Relaxed structures: Fdd2 Ba3P4(010) on P42/mnm SnO2(100)

2 cells of Ba3P4(010) on 6 of SnO2(100), with [001] along [001]; the film is strained by +3.6% and −3.8% in the plane and +0.1% along its normal. The learned potential PET-MAD placed the film on the substrate, for up to three pairs of terminations. DFT then relaxed up to 6 Å on each side of the interface, with the rest of the substrate held and the rest of the film rigid, and the same atoms of each slab alone.

The interface (30 Ba, 96 O, 40 P and 48 Sn atoms), relaxed in r2SCAN+rVV10:
214
Lattice="6.4097 0 0 0 14.2559 0 0 0 56" pbc="T T F"
O 3.204 1.725 7.196
O 6.409 1.725 7.196
O 3.204 6.477 7.196
O 6.409 6.477 7.196
O 3.204 11.229 7.196
O 6.409 11.229 7.196
Sn 1.601 2.321 8.23
Sn 4.806 2.321 8.23
Sn 1.601 7.073 8.23
Sn 4.806 7.073 8.23
Sn 1.601 11.825 8.23
Sn 4.806 11.825 8.23
O 0 3.425 9.089
O 3.205 3.425 9.089
O 0 8.177 9.089
O 3.205 8.177 9.089
O 0 12.929 9.089
O 3.205 12.929 9.089
O 1.601 0.973 9.747
O 4.806 0.973 9.747
O 1.601 5.725 9.747
O 4.806 5.725 9.747
O 1.601 10.477 9.747
O 4.806 10.477 9.747
Sn 3.203 0.005 10.632
Sn 6.408 0.005 10.632
Sn 3.203 4.757 10.632
Sn 6.408 4.757 10.632
Sn 3.203 9.509 10.632
Sn 6.408 9.509 10.632
O 1.601 3.822 11.54
O 4.806 3.822 11.54
O 1.601 8.574 11.54
O 4.806 8.574 11.54
O 1.601 13.326 11.54
O 4.806 13.326 11.54
O 0 1.451 12.091
O 3.205 1.451 12.091
O 0 6.203 12.091
O 3.205 6.203 12.091
O 0 10.955 12.091
O 3.205 10.955 12.091
Sn 1.602 2.376 13.004
Sn 4.807 2.376 13.004
Sn 1.602 7.128 13.004
Sn 4.807 7.128 13.004
Sn 1.602 11.88 13.004
Sn 4.807 11.88 13.004
O 0 3.299 13.927
O 3.205 3.299 13.927
O 0 8.052 13.927
O 3.205 8.052 13.927
O 0 12.803 13.927
O 3.205 12.803 13.927
O 1.602 0.923 14.456
O 4.807 0.923 14.456
O 1.602 5.676 14.456
O 4.807 5.676 14.456
O 1.602 10.427 14.456
O 4.807 10.427 14.456
Sn 0 0 15.38
Sn 3.205 0 15.38
Sn 0 4.752 15.38
Sn 3.205 4.752 15.38
Sn 0 9.504 15.38
Sn 3.205 9.504 15.38
O 1.602 3.828 16.303
O 4.807 3.828 16.303
O 1.602 8.58 16.303
O 4.807 8.58 16.303
O 1.602 13.332 16.303
O 4.807 13.332 16.303
O 0 1.452 16.832
O 3.205 1.452 16.832
O 0 6.204 16.832
O 3.205 6.204 16.832
O 0 10.956 16.832
O 3.205 10.956 16.832
Sn 1.602 2.376 17.756
Sn 4.807 2.376 17.756
Sn 1.602 7.128 17.756
Sn 4.807 7.128 17.756
Sn 1.602 11.88 17.756
Sn 4.807 11.88 17.756
O 0 3.299 18.679
O 3.205 3.299 18.679
O 0 8.052 18.679
O 3.205 8.052 18.679
O 0 12.803 18.679
O 3.205 12.803 18.679
O 1.602 0.923 19.208
O 4.807 0.923 19.208
O 1.602 5.676 19.208
O 4.807 5.676 19.208
O 1.602 10.427 19.208
O 4.807 10.427 19.208
Sn 0 0 20.132
Sn 3.205 0 20.132
Sn 0 4.752 20.132
Sn 3.205 4.752 20.132
Sn 0 9.504 20.132
Sn 3.205 9.504 20.132
O 1.585 8.57 20.986
O 4.83 8.567 20.991
O 1.601 3.838 21.072
O 4.801 3.835 21.065
O 1.607 13.33 21.119
O 4.808 13.331 21.112
O 3.201 6.199 21.538
O 6.398 1.427 21.643
O 3.189 1.47 21.612
O 0.004 6.172 21.585
O 0.011 10.912 21.721
O 3.218 10.869 21.674
Sn 4.835 7.149 22.408
Sn 1.587 7.157 22.404
Sn 1.582 2.396 22.502
Sn 4.79 2.394 22.496
Sn 1.653 11.852 22.634
Sn 4.789 11.853 22.618
O 3.215 8.136 23.117
O 6.38 3.408 23.386
O 0.024 8.083 23.436
O 3.181 3.305 23.524
O 3.232 12.728 23.616
O 0.009 12.778 23.557
O 1.622 5.841 23.944
O 4.692 5.782 23.884
O 1.558 1.181 24.139
O 4.824 1.161 24.119
O 1.684 10.463 24.269
O 4.814 10.485 24.311
Sn 6.346 4.921 24.7
Sn 3.286 9.155 24.75
Sn 0.007 0.033 24.842
Sn 3.114 4.783 24.892
Sn 0.097 9.274 25.225
Sn 3.205 0.963 25.518
O 4.765 8.191 25.734
O 1.412 4.291 25.947
O 1.877 8.349 25.886
O 4.79 4.441 25.992
O 1.585 13.822 26.1
O 4.943 13.976 26.215
Ba 3.323 11.932 26.356
P 6.204 10.343 27.589
P 2.746 2.345 27.694
Ba 6.025 3.621 27.978
Ba 3.882 7.787 28.132
Ba 0.501 13.997 28.476
P 0.548 6.691 28.938
P 0.794 8.943 29.001
P 3.997 1.372 29.121
P 3.64 13.426 29.241
P 5.545 5.648 30.342
Ba 2.354 4.333 30.553
Ba 5.407 11.211 30.568
P 2.317 12.538 30.711
Ba 0.743 7.848 32.035
Ba 3.919 0.658 32.151
P 0.837 1.971 32.204
P 4.048 8.999 32.288
P 2.217 3.038 33.574
Ba 5.513 4.158 33.637
P 5.421 10.166 33.574
Ba 2.308 11.286 33.637
P 2.223 5.284 33.684
P 5.427 12.412 33.684
P 0.834 6.391 35.028
P 4.039 13.519 35.028
Ba 0.729 0.489 35.118
Ba 3.933 7.617 35.118
Ba 2.325 4.056 36.705
Ba 5.529 11.184 36.705
P 5.639 2.825 36.791
P 2.434 9.953 36.791
P 0.617 1.713 38.131
P 3.821 8.841 38.131
Ba 3.905 0.594 38.186
P 3.812 6.595 38.249
Ba 0.7 7.722 38.186
P 0.608 13.723 38.249
P 2.428 5.493 39.597
P 5.632 12.621 39.597
Ba 5.535 4.264 39.679
Ba 2.33 11.392 39.679
Ba 0.727 0.702 41.26
Ba 3.932 7.829 41.26
P 4.035 1.929 41.351
P 0.83 9.057 41.351
P 5.421 3.038 42.695
P 2.217 10.166 42.695
Ba 2.308 4.158 42.758
P 5.427 5.284 42.805
Ba 5.513 11.286 42.758
P 2.223 12.412 42.805
P 4.046 6.392 44.152
P 0.841 13.52 44.152
Ba 3.926 0.52 44.279
Ba 0.722 7.648 44.279
Ba 5.584 4.022 45.823
Ba 2.38 11.149 45.823
P 2.45 2.863 46.011
P 5.655 9.991 46.011
Ba 0.737 0.461 47.111
Ba 3.942 7.589 47.111
P 3.827 1.706 47.403
P 0.592 6.58 47.378
P 0.622 8.834 47.403
P 3.797 13.708 47.378
P 5.663 5.424 48.721
P 2.458 12.552 48.721
Ba 2.466 4.333 48.798
Ba 5.671 11.461 48.798

The strained slab of Fdd2 Ba3P4(010) alone (30 Ba and 40 P atoms), relaxed in r2SCAN+rVV10:
70
Lattice="6.4097 0 0 0 14.2559 0 0 0 34.56" pbc="T T F"
Ba 5.697 4 6.656
Ba 2.49 11.128 6.657
P 2.465 2.901 6.773
P 5.67 10.028 6.772
P 3.827 1.756 8.104
P 0.666 6.621 8.071
P 0.621 8.884 8.105
P 3.87 13.749 8.071
Ba 0.76 0.721 8.341
Ba 3.965 7.848 8.341
P 5.702 5.457 9.454
P 2.496 12.586 9.455
Ba 2.4 4.294 9.644
Ba 5.604 11.422 9.644
Ba 3.934 0.669 11.189
Ba 0.729 7.797 11.189
P 0.849 1.933 11.328
P 4.053 9.061 11.329
P 2.241 3.045 12.663
Ba 5.538 4.164 12.727
P 5.446 10.173 12.663
Ba 2.333 11.292 12.727
P 2.247 5.291 12.774
P 5.452 12.418 12.774
P 0.859 6.397 14.118
P 4.064 13.525 14.118
Ba 0.753 0.495 14.208
Ba 3.958 7.623 14.208
Ba 2.349 4.063 15.794
Ba 5.554 11.191 15.794
P 5.664 2.831 15.88
P 2.459 9.959 15.88
P 0.641 1.719 17.221
P 3.846 8.847 17.221
Ba 3.929 0.601 17.275
P 3.837 6.601 17.339
Ba 0.724 7.729 17.275
P 0.632 13.729 17.339
P 2.452 5.499 18.687
P 5.657 12.627 18.687
Ba 5.56 4.27 18.768
Ba 2.355 11.398 18.768
Ba 0.752 0.708 20.349
Ba 3.957 7.836 20.349
P 4.059 1.936 20.44
P 0.855 9.064 20.44
P 5.446 3.045 21.784
Ba 2.333 4.164 21.848
P 2.241 10.173 21.784
Ba 5.538 11.292 21.848
P 5.452 5.291 21.895
P 2.247 12.418 21.895
P 4.071 6.398 23.241
P 0.866 13.526 23.241
Ba 3.951 0.526 23.369
Ba 0.746 7.654 23.369
Ba 5.609 4.028 24.913
Ba 2.404 11.156 24.913
P 2.475 2.869 25.101
P 5.679 9.997 25.101
Ba 0.761 0.467 26.201
Ba 3.966 7.595 26.201
P 3.851 1.712 26.492
P 0.617 6.586 26.468
P 0.647 8.84 26.492
P 3.821 13.714 26.468
P 5.687 5.431 27.811
P 2.482 12.559 27.811
Ba 2.491 4.339 27.888
Ba 5.695 11.467 27.888
